Relaxed surfaces of Pb3ZnO4 (I-43m)

Miller indices refer to the conventional cell with roughly a = 6.3 Å. A slab's termination, or an adsorbate's site, needn't be the most stable one. Unless it was free, the lattice is the bulk crystal's, which may come from another functional.

A (221) slab (40 O, 30 Pb and 10 Zn atoms), relaxed in r2SCAN with the first 32 atoms held:
80
Lattice="8.8583 0 0 4.4291 13.2874 0 0 0 24.2028" pbc="T T F"
O 7.216 12.192 10.342
O 10.501 12.192 10.342
O 8.858 4.595 10.612
O 8.858 7.929 10.577
Pb 0 0 10.729
Zn 4.429 0 10.729
Pb 2.215 6.644 10.729
Pb 6.644 6.644 10.729
O 1.643 1.858 11.386
O 7.216 1.858 11.386
O 4.429 10.882 11.621
O 4.429 7.548 11.655
Pb 4.429 2.953 11.773
Zn 8.858 2.953 11.773
Pb 6.644 9.596 11.773
Pb 11.073 9.596 11.773
O 2.787 4.81 12.43
O 6.072 4.81 12.43
O 4.429 0.548 12.665
O 8.858 10.501 12.699
Zn 4.429 5.906 12.817
Pb 8.858 5.906 12.817
Pb 6.644 12.549 12.817
Pb 11.073 12.549 12.817
O 7.216 7.763 13.474
O 10.501 7.763 13.474
O 8.858 0.166 13.743
O 8.858 3.5 13.709
Pb 2.215 2.215 13.861
Pb 6.644 2.215 13.861
Pb 4.429 8.858 13.861
Zn 8.858 8.858 13.861
Pb 8.858 4.864 6.901
Pb 7.099 9.805 7.122
Pb 10.617 9.805 7.122
O 8.858 8.512 7.35
O 2.843 2.958 7.477
O 6.015 2.958 7.477
O 8.858 11.248 7.603
Pb 2.618 0.822 7.993
Pb 6.241 0.822 7.993
Zn 4.429 3.917 7.959
Pb 4.429 7.477 8.024
O 8.858 3.126 8.335
O 7.386 5.894 8.349
O 10.331 5.894 8.349
Zn 8.858 7.179 8.75
O 4.429 12.281 8.807
O 4.429 5.576 9.113
O 5.931 9.108 9.085
O 11.785 9.108 9.085
O 4.429 1.243 9.25
Pb 1.853 3.806 9.429
Pb 7.005 3.806 9.429
Zn 4.429 10.471 9.402
Pb 8.858 10.706 9.771
Zn 4.429 11.704 14.59
Pb 2.243 5.207 14.654
Pb 6.615 5.207 14.654
O 6.036 10.559 14.72
O 11.681 10.559 14.72
Pb 8.858 11.454 14.919
O 4.429 5.718 15.044
O 4.429 2.851 15.081
O 2.646 0.315 15.298
O 6.212 0.315 15.298
Zn 4.429 0.944 15.421
O 8.858 9.238 15.802
Pb 8.858 1.069 15.933
Pb 7.105 7.826 16.038
Pb 10.611 7.826 16.038
O 8.858 6.427 16.295
O 1.81 3.809 16.416
O 7.048 3.809 16.416
Zn 8.858 4.374 16.537
O 4.429 12.284 16.633
Pb 4.429 4.032 16.854
Pb 6.12 10.867 17.026
Pb 11.597 10.867 17.026
O 4.429 9.57 17.235

A (100) slab (16 O, 12 Pb and 4 Zn atoms), relaxed in r2SCAN with the first 12 atoms held:
32
Lattice="6.2637 0 0 0 6.2637 0 0 0 26.1385" pbc="T T F"
Pb 0 0 11.503
Pb 3.132 0 11.503
Pb 0 3.132 11.503
Zn 3.132 3.132 11.503
O 1.97 1.97 12.665
O 4.293 4.293 12.665
O 5.102 1.161 13.474
O 1.161 5.102 13.474
Zn 0 0 14.635
Pb 3.132 0 14.635
Pb 0 3.132 14.635
Pb 3.132 3.132 14.635
O 5.001 1.262 7.377
O 1.262 5.001 7.377
Pb 3.132 0 7.959
Pb 0 3.132 7.959
Zn 0 0 8.113
Pb 3.132 3.132 8.707
O 1.32 1.32 9.134
O 4.944 4.944 9.134
O 4.272 1.992 10.399
O 1.992 4.272 10.399
O 1.14 1.14 15.739
O 5.124 5.124 15.739
O 4.452 1.812 17.004
O 1.812 4.452 17.004
Pb 0 0 17.432
Zn 3.132 3.132 18.025
Pb 3.132 0 18.179
Pb 0 3.132 18.179
O 1.87 1.87 18.762
O 4.394 4.394 18.762

A (321) slab (28 O, 21 Pb and 7 Zn atoms), relaxed in r2SCAN with the first 24 atoms held:
56
Lattice="5.4246 0 0 -1.8082 13.5312 0 0 0 27.1638" pbc="T T F"
Pb 1.808 0.967 11.395
O 0.203 7.732 11.395
Zn 3.616 7.732 11.395
O 1.138 12.206 11.584
O 4.754 1.466 11.828
Pb 1.808 5.316 12.232
Pb 3.616 12.081 12.232
O 4.754 4.692 12.448
Zn 0 2.9 13.069
O 2.012 2.9 13.069
Pb 1.808 9.665 13.069
O 2.946 7.374 13.258
O -0.671 10.164 13.502
Pb 3.616 0.483 13.906
Pb 0 7.249 13.906
O -0.671 13.39 14.122
Pb 3.616 4.833 14.743
Zn 0 11.598 14.743
O 2.012 11.598 14.743
O 4.754 2.541 14.932
O 1.138 5.332 15.176
Pb 1.808 2.416 15.58
Pb 3.616 9.182 15.58
O 1.138 8.558 15.796
Pb 1.436 13.006 6.696
Pb -1.266 11.57 7.954
Pb 0.808 1.478 8.19
O 1.887 11.45 8.177
O 2.891 0.632 8.533
Pb 2.8 8.569 8.523
Pb 0.203 6.533 9.484
O -1.603 13.162 9.472
O 3.392 6.733 9.705
Zn 1.856 12.766 9.809
O 0.965 2.783 9.893
Pb 0.186 9.917 10.372
Pb 4.294 3.308 10.528
O 3.259 9.51 10.502
O 3.988 6.854 15.749
Zn 2.016 6.715 16.213
O -0.535 11.327 16.617
Pb -1.741 13.447 16.708
O 2.923 4.021 16.877
O 2.158 0.266 17.682
O 0.321 2.228 17.847
O 2.349 9.954 17.92
Zn 4.058 2.94 18.017
Pb 1.06 11.778 18.025
O 2.053 6.776 18.133
Pb 0.638 8.455 18.109
Pb 1.424 4.626 18.524
O 2.911 12.586 18.669
Zn 3.757 10.804 18.834
O 2.81 3.053 19.435
Pb 1.451 1.305 19.592
O 0.013 10.859 19.559

A (111) slab (24 O, 18 Pb and 6 Zn atoms), relaxed in r2SCAN with the first 16 atoms held:
48
Lattice="8.8583 0 0 4.4291 7.6715 0 0 0 24.335" pbc="T T F"
O 8.858 1.897 10.826
O 6.072 6.723 10.826
O 11.645 6.723 10.826
Zn 0 0 11.497
Pb 4.429 0 11.497
Pb 2.215 3.836 11.497
Pb 6.644 3.836 11.497
O 8.858 5.114 11.7
O 2.787 1.609 12.635
O 6.072 1.609 12.635
O 4.429 4.454 12.635
Zn 4.429 2.557 13.305
Pb 8.858 2.557 13.305
Pb 6.644 6.393 13.305
Pb 11.073 6.393 13.305
O 0 0 13.509
O 2.581 1.49 7.308
O 6.277 1.49 7.308
O 4.429 4.691 7.308
Pb 8.858 2.244 7.417
Pb 6.373 6.549 7.417
Pb 11.344 6.549 7.417
Zn 4.429 2.557 7.453
O 0 0 7.753
O 7.154 4.13 9.281
O 10.563 4.13 9.281
O 8.858 7.082 9.281
Pb 2.388 1.378 9.534
Pb 6.471 1.378 9.534
Pb 4.429 4.915 9.534
O 4.429 2.557 9.584
Zn 8.858 5.114 9.608
O 7.161 4.135 14.942
O 10.555 4.135 14.942
O 8.858 7.074 14.942
Zn 8.858 5.114 14.991
Pb 2.356 1.36 15.092
Pb 6.502 1.36 15.092
Pb 4.429 4.951 15.092
O 4.429 2.557 15.343
O 8.858 1.957 16.558
O 6.124 6.693 16.558
O 11.592 6.693 16.558
Zn 0 0 16.744
Pb 6.963 4.02 17.135
Pb 10.753 4.02 17.135
Pb 8.858 7.303 17.135
O 8.858 5.114 17.213
